Relaxed structures from a DFT study of Ir on Rh's site at the 1/2⟨110⟩ 60° dislocation in Rh (Fm-3m)

They can include metastable forms and reference structures, such as a clean host or a free molecule. Learned potentials proposed many of the starting structures, and made any amorphous part.

The defect in the dipole's cell (IrRh629), relaxed in PBEsol with the first 429 atoms held:
630
Lattice="40.6923 0 -0.6684 1.2043 26.2167 0.6924 0 0 8.0214" pbc="T T T"
Rh 39.639 9.877 -0.299
Rh 38.204 7.618 -0.202
Rh 35.098 9.699 -0.171
Rh 36.579 11.949 -0.233
Rh 33.527 14.043 -0.163
Rh 35.337 3.162 -0.056
Rh 36.815 5.379 -0.078
Rh 33.62 7.463 -0.122
Rh 25.966 9.565 -0.075
Rh 30.534 9.587 -0.102
Rh 21.406 9.667 -0.066
Rh 27.502 11.751 -0.056
Rh 32.038 11.811 -0.119
Rh 29.014 13.962 -0.051
Rh 38.6 1.124 0.007
Rh 40.088 3.338 0.003
Rh 22.964 11.813 -0.026
Rh 24.514 13.964 0.006
Rh 2.021 7.829 0.24
Rh 0.868 5.543 0.703
Rh 36.815 22.917 0.705
Rh 38.303 25.131 0.701
Rh 2.701 1.299 0.774
Rh 40.088 20.876 0.786
Rh 41.566 23.092 0.764
Rh 7.524 1.367 0.937
Rh 4.237 3.482 0.891
Rh 40.325 14.306 0.942
Rh 38.699 18.637 0.91
Rh 12.33 1.321 1.006
Rh 9.119 3.534 1.036
Rh 40.47 7.722 1.049
Rh 38.845 12.043 1.031
Rh 37.264 16.377 1.008
Rh 13.991 3.427 1.091
Rh 5.761 5.64 1.101
Rh 37.373 9.78 1.11
Rh 35.793 14.118 1.095
Rh 34.471 5.305 1.249
Rh 15.682 5.508 1.171
Rh 10.679 5.668 1.161
Rh 31.317 7.41 1.23
Rh 35.918 7.533 1.186
Rh 17.535 7.624 1.223
Rh 13.092 7.872 1.235
Rh 32.817 9.634 1.207
Rh 34.31 11.87 1.167
Rh 31.266 13.992 1.238
Rh 32.747 16.215 1.195
Rh 36.211 1.033 1.312
Rh 37.709 3.246 1.306
Rh 39.172 5.462 1.281
Rh 8.712 7.89 1.279
Rh 23.683 9.601 1.267
Rh 28.251 9.561 1.252
Rh 19.139 9.757 1.275
Rh 14.644 9.988 1.295
Rh 10.167 10.113 1.344
Rh 25.233 11.763 1.299
Rh 29.769 11.771 1.255
Rh 20.701 11.896 1.32
Rh 16.198 12.118 1.341
Rh 26.765 13.945 1.32
Rh 4.257 7.856 1.431
Rh 5.706 10.07 1.444
Rh 7.198 12.293 1.428
Rh 11.697 12.292 1.371
Rh 22.263 14.033 1.359
Rh 17.765 14.255 1.383
Rh 13.247 14.443 1.402
Rh 8.709 14.504 1.432
Rh 19.325 16.389 1.43
Rh 14.805 16.59 1.442
Rh 2.382 25.305 1.436
Rh 2.685 12.212 1.54
Rh 4.172 14.444 1.496
Rh 1.112 16.556 1.548
Rh 5.676 16.668 1.478
Rh 10.244 16.691 1.451
Rh 16.405 18.732 1.489
Rh 2.59 18.792 1.498
Rh 7.199 18.879 1.478
Rh 11.812 18.861 1.483
Rh 4.077 21.012 1.474
Rh 13.427 21.012 1.526
Rh 8.749 21.069 1.501
Rh 5.6 23.218 1.488
Rh 7.151 25.407 1.544
Rh 1.209 9.975 1.613
Rh 15.054 23.141 1.586
Rh 10.326 23.24 1.551
Rh 11.919 25.398 1.622
Rh 0.304 1.219 2.051
Rh 1.797 3.434 2.077
Rh 37.731 20.793 2.1
Rh 39.194 23.009 2.075
Rh 40.692 25.222 2.07
Rh 5.11 1.342 2.204
Rh 40.986 18.722 2.196
Rh 9.931 1.367 2.315
Rh 6.673 3.512 2.323
Rh 3.327 5.594 2.303
Rh 41.111 12.137 2.288
Rh 39.531 16.474 2.272
Rh 36.434 18.532 2.334
Rh 11.568 3.517 2.406
Rh 39.639 9.877 2.374
Rh 36.579 11.949 2.441
Rh 38.059 14.212 2.351
Rh 35.003 16.28 2.438
Rh 13.223 5.612 2.504
Rh 8.193 5.663 2.482
Rh 38.204 7.618 2.472
Rh 35.098 9.699 2.502
Rh 33.527 14.043 2.511
Rh 35.337 3.162 2.617
Rh 36.815 5.379 2.596
Rh 33.62 7.463 2.552
Rh 15.296 7.746 2.563
Rh 10.905 7.923 2.589
Rh 25.966 9.565 2.599
Rh 30.534 9.587 2.572
Rh 21.406 9.667 2.608
Rh 16.886 9.868 2.619
Rh 22.964 11.813 2.648
Rh 27.502 11.751 2.618
Rh 32.038 11.811 2.554
Rh 29.014 13.962 2.622
Rh 38.6 1.124 2.681
Rh 40.088 3.338 2.677
Rh 6.492 7.859 2.666
Rh 7.936 10.096 2.723
Rh 12.404 10.082 2.652
Rh 18.446 12.002 2.666
Rh 13.949 12.223 2.691
Rh 9.446 12.31 2.731
Rh 24.514 13.964 2.68
Rh 20.013 14.139 2.709
Rh 15.511 14.36 2.73
Rh 4.946 12.263 2.812
Rh 6.442 14.485 2.795
Rh 10.978 14.492 2.751
Rh 17.072 16.499 2.775
Rh 3.393 16.621 2.843
Rh 7.96 16.694 2.798
Rh 12.528 16.655 2.783
Rh 4.893 18.845 2.82
Rh 14.114 18.809 2.823
Rh 9.506 18.885 2.816
Rh 1.739 20.95 2.801
Rh 6.413 21.054 2.822
Rh 3.238 23.165 2.794
Rh 4.764 25.371 2.82
Rh 2.021 7.829 2.913
Rh 3.464 10.04 2.855
Rh 1.901 14.385 2.884
Rh 15.775 20.943 2.871
Rh 11.086 21.055 2.852
Rh 7.963 23.243 2.859
Rh 12.687 23.206 2.908
Rh 9.538 25.418 2.928
Rh 14.3 25.339 2.979
Rh 2.701 1.299 3.447
Rh 0.868 5.543 3.376
Rh 36.815 22.917 3.379
Rh 41.566 23.092 3.438
Rh 38.303 25.131 3.375
Rh 40.088 20.876 3.459
Rh 7.524 1.367 3.611
Rh 4.237 3.482 3.565
Rh 40.325 14.306 3.616
Rh 38.699 18.637 3.584
Rh 12.33 1.321 3.679
Rh 9.119 3.534 3.71
Rh 40.47 7.722 3.722
Rh 38.845 12.043 3.705
Rh 37.264 16.377 3.682
Rh 13.991 3.427 3.765
Rh 15.682 5.508 3.845
Rh 5.761 5.64 3.775
Rh 10.679 5.668 3.835
Rh 37.373 9.78 3.784
Rh 34.31 11.87 3.84
Rh 35.793 14.118 3.769
Rh 34.471 5.305 3.923
Rh 31.317 7.41 3.904
Rh 35.918 7.533 3.86
Rh 17.535 7.624 3.897
Rh 13.092 7.872 3.909
Rh 23.683 9.601 3.941
Rh 28.251 9.561 3.926
Rh 32.817 9.634 3.881
Rh 19.139 9.757 3.949
Rh 29.769 11.771 3.929
Rh 31.266 13.992 3.912
Rh 32.747 16.215 3.869
Rh 36.211 1.033 3.985
Rh 37.709 3.246 3.98
Rh 39.172 5.462 3.955
Rh 8.712 7.89 3.953
Rh 14.644 9.988 3.969
Rh 10.167 10.113 4.018
Rh 25.233 11.763 3.972
Rh 20.7 11.896 3.994
Rh 16.198 12.118 4.015
Rh 11.697 12.292 4.044
Rh 26.765 13.945 3.993
Rh 22.263 14.033 4.033
Rh 4.257 7.856 4.105
Rh 5.706 10.07 4.117
Rh 7.198 12.293 4.102
Rh 17.765 14.255 4.057
Rh 13.247 14.443 4.076
Rh 8.709 14.504 4.106
Rh 19.325 16.389 4.104
Rh 14.805 16.59 4.116
Rh 10.244 16.691 4.125
Rh 4.077 21.012 4.148
Rh 2.382 25.305 4.11
Rh 2.685 12.212 4.213
Rh 4.172 14.444 4.17
Rh 1.112 16.556 4.222
Rh 5.676 16.668 4.152
Rh 16.405 18.732 4.162
Rh 2.59 18.792 4.172
Rh 7.199 18.879 4.152
Rh 11.812 18.861 4.156
Rh 13.427 21.012 4.2
Rh 8.749 21.069 4.175
Rh 5.6 23.218 4.161
Rh 10.326 23.24 4.225
Rh 7.151 25.407 4.217
Rh 1.209 9.975 4.286
Rh 15.054 23.141 4.26
Rh 11.919 25.398 4.295
Rh 0.304 1.219 4.725
Rh 39.194 23.009 4.749
Rh 40.692 25.222 4.744
Rh 1.797 3.434 4.751
Rh 37.731 20.793 4.774
Rh 5.11 1.342 4.877
Rh 39.531 16.474 4.946
Rh 40.986 18.722 4.87
Rh 9.931 1.367 4.989
Rh 6.672 3.512 4.996
Rh 3.327 5.594 4.977
Rh 39.639 9.877 5.048
Rh 41.111 12.137 4.962
Rh 38.059 14.212 5.025
Rh 36.434 18.532 5.008
Rh 11.568 3.517 5.079
Rh 38.204 7.618 5.146
Rh 36.579 11.949 5.114
Rh 35.003 16.28 5.112
Rh 13.223 5.612 5.177
Rh 8.193 5.663 5.156
Rh 33.62 7.463 5.226
Rh 15.296 7.746 5.237
Rh 30.534 9.587 5.246
Rh 35.098 9.699 5.176
Rh 32.038 11.811 5.228
Rh 33.527 14.043 5.185
Rh 35.337 3.162 5.291
Rh 40.088 3.338 5.35
Rh 36.815 5.379 5.27
Rh 6.492 7.859 5.34
Rh 10.905 7.923 5.263
Rh 25.966 9.565 5.272
Rh 21.406 9.667 5.282
Rh 16.886 9.868 5.293
Rh 12.404 10.082 5.325
Rh 22.964 11.813 5.321
Rh 27.502 11.751 5.292
Rh 18.446 12.002 5.34
Rh 29.014 13.962 5.296
Rh 38.6 1.124 5.354
Rh 7.936 10.096 5.397
Rh 13.949 12.223 5.365
Rh 9.446 12.31 5.404
Rh 24.514 13.964 5.353
Rh 20.013 14.139 5.382
Rh 15.511 14.36 5.403
Rh 10.978 14.492 5.425
Rh 17.072 16.499 5.448
Rh 3.464 10.04 5.529
Rh 4.946 12.263 5.486
Rh 6.442 14.485 5.469
Rh 3.393 16.621 5.517
Rh 7.96 16.694 5.472
Rh 12.528 16.655 5.456
Rh 4.893 18.845 5.494
Rh 14.114 18.809 5.497
Rh 9.506 18.885 5.49
Rh 1.739 20.95 5.475
Rh 15.775 20.943 5.544
Rh 6.413 21.054 5.496
Rh 11.086 21.055 5.526
Rh 3.238 23.165 5.468
Rh 7.963 23.243 5.533
Rh 4.764 25.371 5.494
Rh 2.021 7.829 5.587
Rh 1.901 14.385 5.557
Rh 12.687 23.206 5.582
Rh 9.538 25.418 5.602
Rh 14.3 25.339 5.653
Rh 0.868 5.543 6.05
Rh 38.303 25.131 6.049
Rh 2.701 1.299 6.121
Rh 40.088 20.876 6.133
Rh 36.815 22.917 6.052
Rh 41.566 23.092 6.112
Rh 4.237 3.482 6.239
Rh 7.524 1.367 6.284
Rh 40.325 14.306 6.29
Rh 38.699 18.637 6.258
Rh 12.33 1.321 6.353
Rh 13.991 3.427 6.438
Rh 9.119 3.534 6.383
Rh 5.761 5.64 6.449
Rh 40.47 7.722 6.396
Rh 38.845 12.043 6.378
Rh 35.793 14.118 6.442
Rh 37.264 16.377 6.356
Rh 15.682 5.508 6.518
Rh 10.679 5.668 6.509
Rh 35.918 7.533 6.533
Rh 37.373 9.78 6.457
Rh 34.31 11.87 6.514
Rh 32.747 16.215 6.543
Rh 34.471 5.305 6.596
Rh 39.172 5.462 6.629
Rh 31.317 7.41 6.577
Rh 17.535 7.624 6.571
Rh 8.712 7.89 6.627
Rh 13.092 7.872 6.583
Rh 23.683 9.601 6.614
Rh 28.251 9.561 6.599
Rh 32.817 9.634 6.554
Rh 19.139 9.757 6.622
Rh 14.644 9.988 6.643
Rh 25.233 11.763 6.646
Rh 29.769 11.771 6.602
Rh 31.266 13.992 6.585
Rh 36.211 1.033 6.659
Rh 37.709 3.246 6.654
Rh 10.167 10.113 6.691
Rh 20.701 11.896 6.667
Rh 16.198 12.118 6.689
Rh 11.697 12.292 6.718
Rh 26.765 13.945 6.667
Rh 22.263 14.033 6.706
Rh 17.765 14.255 6.731
Rh 4.257 7.856 6.778
Rh 5.706 10.071 6.791
Rh 7.198 12.293 6.775
Rh 4.172 14.444 6.843
Rh 13.247 14.443 6.75
Rh 8.709 14.504 6.78
Rh 19.325 16.389 6.778
Rh 14.805 16.59 6.79
Rh 5.676 16.668 6.826
Rh 10.244 16.691 6.799
Rh 16.405 18.732 6.836
Rh 2.59 18.792 6.846
Rh 7.199 18.879 6.826
Rh 11.812 18.861 6.83
Rh 4.077 21.012 6.821
Rh 8.749 21.069 6.848
Rh 5.6 23.218 6.835
Rh 2.382 25.305 6.784
Rh 2.685 12.212 6.887
Rh 1.112 16.556 6.895
Rh 13.427 21.012 6.874
Rh 15.054 23.141 6.934
Rh 10.326 23.24 6.898
Rh 7.151 25.407 6.891
Rh 1.209 9.975 6.96
Rh 11.919 25.398 6.969
Rh 0.304 1.219 7.398
Rh 1.797 3.434 7.424
Rh 37.731 20.793 7.447
Rh 39.194 23.009 7.422
Rh 40.692 25.222 7.417
Rh 40.986 18.722 7.544
Rh 5.11 1.342 7.551
Rh 41.111 12.137 7.635
Rh 39.531 16.474 7.62
Rh 9.931 1.367 7.662
Rh 6.672 3.512 7.67
Rh 3.327 5.594 7.651
Rh 38.059 14.212 7.698
Rh 36.434 18.532 7.681
Rh 11.568 3.517 7.753
Rh 8.193 5.663 7.829
Rh 35.003 16.28 7.785
Rh 13.223 5.612 7.851
Rh 15.296 7.746 7.911
Rh 10.905 7.924 7.936
Rh 6.492 7.859 8.014
Rh 16.886 9.868 7.967
Rh 12.404 10.082 7.999
Rh 18.446 12.002 8.014
Rh 13.949 12.223 8.038
Rh 7.936 10.096 8.07
Rh 9.446 12.31 8.078
Rh 20.013 14.139 8.057
Rh 15.511 14.36 8.078
Rh 6.442 14.485 8.143
Rh 10.978 14.492 8.1
Rh 17.072 16.499 8.123
Rh 7.96 16.694 8.146
Rh 12.528 16.655 8.131
Rh 1.739 20.95 8.149
Rh 3.238 23.165 8.142
Rh 3.464 10.04 8.202
Rh 4.946 12.263 8.16
Rh 1.901 14.385 8.232
Rh 3.393 16.621 8.191
Rh 4.893 18.845 8.168
Rh 14.114 18.809 8.171
Rh 9.506 18.885 8.164
Rh 15.775 20.943 8.219
Rh 6.413 21.054 8.171
Rh 11.086 21.055 8.2
Rh 7.963 23.243 8.207
Rh 4.764 25.371 8.168
Rh 12.687 23.206 8.256
Rh 14.3 25.339 8.327
Rh 9.538 25.418 8.276
Rh 24.292 0.855 -0.251
Rh 19.523 1.009 -0.283
Rh 29.056 0.847 -0.171
Rh 25.884 3.017 -0.177
Rh 21.157 3.115 -0.211
Rh 22.783 5.245 -0.152
Rh 33.828 0.949 -0.061
Rh 30.609 3.037 -0.113
Rh 27.461 5.187 -0.126
Rh 32.133 5.243 -0.098
Rh 24.398 7.396 -0.108
Rh 29.012 7.377 -0.102
Rh 19.806 7.525 -0.113
Rh 26.045 16.141 0.032
Rh 23.121 18.384 0.14
Rh 27.5 18.365 0.097
Rh 25.526 20.583 0.214
Rh 30.447 20.614 0.273
Rh 27.083 22.719 0.338
Rh 22.219 22.829 0.285
Rh 23.887 24.933 0.367
Rh 28.673 24.887 0.433
Rh 31.97 22.774 0.482
Rh 33.508 24.955 0.601
Rh 35.343 20.711 0.672
Rh 17.13 1.117 1.04
Rh 26.674 0.841 1.123
Rh 21.91 0.917 1.069
Rh 23.521 3.052 1.141
Rh 18.78 3.206 1.114
Rh 34.19 18.426 1.138
Rh 31.445 0.884 1.228
Rh 28.246 3.013 1.188
Rh 25.123 5.202 1.196
Rh 29.797 5.201 1.226
Rh 20.435 5.313 1.178
Rh 22.097 7.448 1.226
Rh 26.705 7.372 1.233
Rh 32.972 3.09 1.255
Rh 28.275 16.158 1.327
Rh 23.808 16.173 1.398
Rh 29.719 18.394 1.383
Rh 25.307 18.329 1.462
Rh 20.917 18.511 1.486
Rh 22.981 20.642 1.545
Rh 18.137 20.853 1.539
Rh 28.017 20.59 1.569
Rh 24.636 22.732 1.648
Rh 19.818 22.943 1.609
Rh 32.881 20.661 1.742
Rh 29.537 22.744 1.724
Rh 26.276 24.886 1.727
Rh 21.476 25.029 1.687
Rh 16.687 25.247 1.658
Rh 31.1 24.913 1.844
Rh 34.413 22.82 1.971
Rh 35.905 25.035 1.998
Rh 24.289 0.859 2.424
Rh 19.523 1.009 2.39
Rh 14.731 1.227 2.363
Rh 16.392 3.313 2.441
Rh 29.059 0.849 2.503
Rh 25.883 3.017 2.496
Rh 21.156 3.115 2.462
Rh 22.782 5.247 2.522
Rh 27.461 5.188 2.548
Rh 18.073 5.403 2.51
Rh 33.828 0.95 2.613
Rh 30.61 3.037 2.561
Rh 32.133 5.243 2.575
Rh 24.398 7.396 2.566
Rh 29.012 7.377 2.571
Rh 19.806 7.525 2.56
Rh 30.506 16.184 2.607
Rh 31.955 18.4 2.62
Rh 26.045 16.14 2.706
Rh 21.568 16.268 2.755
Rh 23.121 18.383 2.814
Rh 27.501 18.362 2.77
Rh 18.677 18.632 2.826
Rh 25.532 20.585 2.888
Rh 30.447 20.615 2.947
Rh 20.525 20.748 2.879
Rh 17.429 23.05 2.935
Rh 27.09 22.72 3.014
Rh 22.218 22.829 2.959
Rh 23.878 24.934 3.044
Rh 19.076 25.14 3.009
Rh 28.686 24.889 3.109
Rh 31.971 22.774 3.156
Rh 35.342 20.712 3.346
Rh 33.511 24.955 3.275
Rh 21.91 0.916 3.743
Rh 17.13 1.117 3.714
Rh 26.675 0.842 3.788
Rh 23.521 3.052 3.812
Rh 18.78 3.206 3.788
Rh 34.19 18.426 3.812
Rh 31.445 0.884 3.902
Rh 28.247 3.013 3.863
Rh 32.972 3.09 3.928
Rh 25.123 5.202 3.87
Rh 29.798 5.202 3.9
Rh 20.435 5.313 3.852
Rh 22.096 7.448 3.9
Rh 26.705 7.372 3.907
Rh 28.275 16.158 4.001
Rh 23.808 16.173 4.072
Rh 25.308 18.33 4.134
Rh 29.72 18.394 4.057
Rh 20.917 18.511 4.16
Rh 22.983 20.643 4.22
Rh 28.017 20.589 4.239
Rh 18.137 20.853 4.213
Rh 24.637 22.733 4.313
Rh 19.818 22.943 4.282
Rh 16.687 25.247 4.332
Rh 32.881 20.661 4.416
Rh 29.534 22.744 4.399
Rh 26.278 24.89 4.412
Rh 21.476 25.029 4.359
Rh 31.099 24.913 4.517
Rh 34.412 22.82 4.645
Rh 35.905 25.035 4.672
Rh 14.732 1.227 5.036
Rh 24.292 0.858 5.099
Rh 19.523 1.009 5.064
Rh 21.156 3.116 5.136
Rh 16.392 3.313 5.115
Rh 29.057 0.848 5.178
Rh 25.884 3.018 5.17
Rh 30.609 3.037 5.235
Rh 22.783 5.245 5.196
Rh 27.461 5.187 5.222
Rh 32.133 5.243 5.249
Rh 18.073 5.403 5.184
Rh 24.398 7.396 5.24
Rh 29.012 7.377 5.245
Rh 19.806 7.525 5.234
Rh 33.828 0.949 5.287
Rh 30.506 16.184 5.281
Rh 31.954 18.4 5.294
Rh 26.045 16.141 5.38
Rh 21.568 16.268 5.428
Rh 27.5 18.364 5.444
Rh 23.121 18.384 5.488
Rh 18.677 18.632 5.5
Rh 25.527 20.585 5.562
Rh 30.446 20.614 5.62
Rh 20.527 20.749 5.553
Rh 22.22 22.83 5.632
Rh 17.43 23.05 5.609
Rh 27.084 22.724 5.69
Rh 23.889 24.935 5.719
Rh 19.08 25.14 5.683
Rh 31.971 22.773 5.829
Rh 28.675 24.888 5.785
Rh 33.508 24.955 5.949
Rh 35.342 20.712 6.02
Rh 21.905 0.92 6.417
Rh 17.13 1.117 6.388
Rh 26.666 0.836 6.465
Rh 28.247 3.014 6.537
Rh 23.523 3.05 6.487
Rh 18.78 3.206 6.462
Rh 25.124 5.202 6.544
Rh 20.435 5.313 6.526
Rh 34.19 18.426 6.485
Rh 31.445 0.884 6.576
Rh 32.972 3.09 6.602
Rh 29.799 5.203 6.574
Rh 22.097 7.448 6.573
Rh 26.705 7.371 6.581
Rh 23.808 16.173 6.746
Rh 28.275 16.159 6.675
Rh 29.719 18.396 6.731
Rh 25.307 18.33 6.808
Rh 20.917 18.51 6.834
Rh 22.981 20.642 6.893
Rh 28.013 20.592 6.914
Rh 18.137 20.853 6.887
Rh 24.648 22.74 6.993
Rh 19.819 22.943 6.956
Rh 21.479 25.029 7.033
Rh 16.687 25.247 7.006
Rh 32.881 20.661 7.09
Rh 29.542 22.74 7.072
Ir 26.278 24.889 7.081
Rh 31.097 24.913 7.192
Rh 34.413 22.82 7.319
Rh 35.906 25.035 7.346
Rh 14.732 1.227 7.71
Rh 16.392 3.313 7.788
Rh 18.073 5.403 7.858
Rh 30.506 16.184 7.954
Rh 31.954 18.4 7.967
Rh 21.568 16.268 8.102
Rh 18.677 18.632 8.174
Rh 20.526 20.748 8.226
Rh 17.43 23.05 8.282
Rh 19.08 25.14 8.356
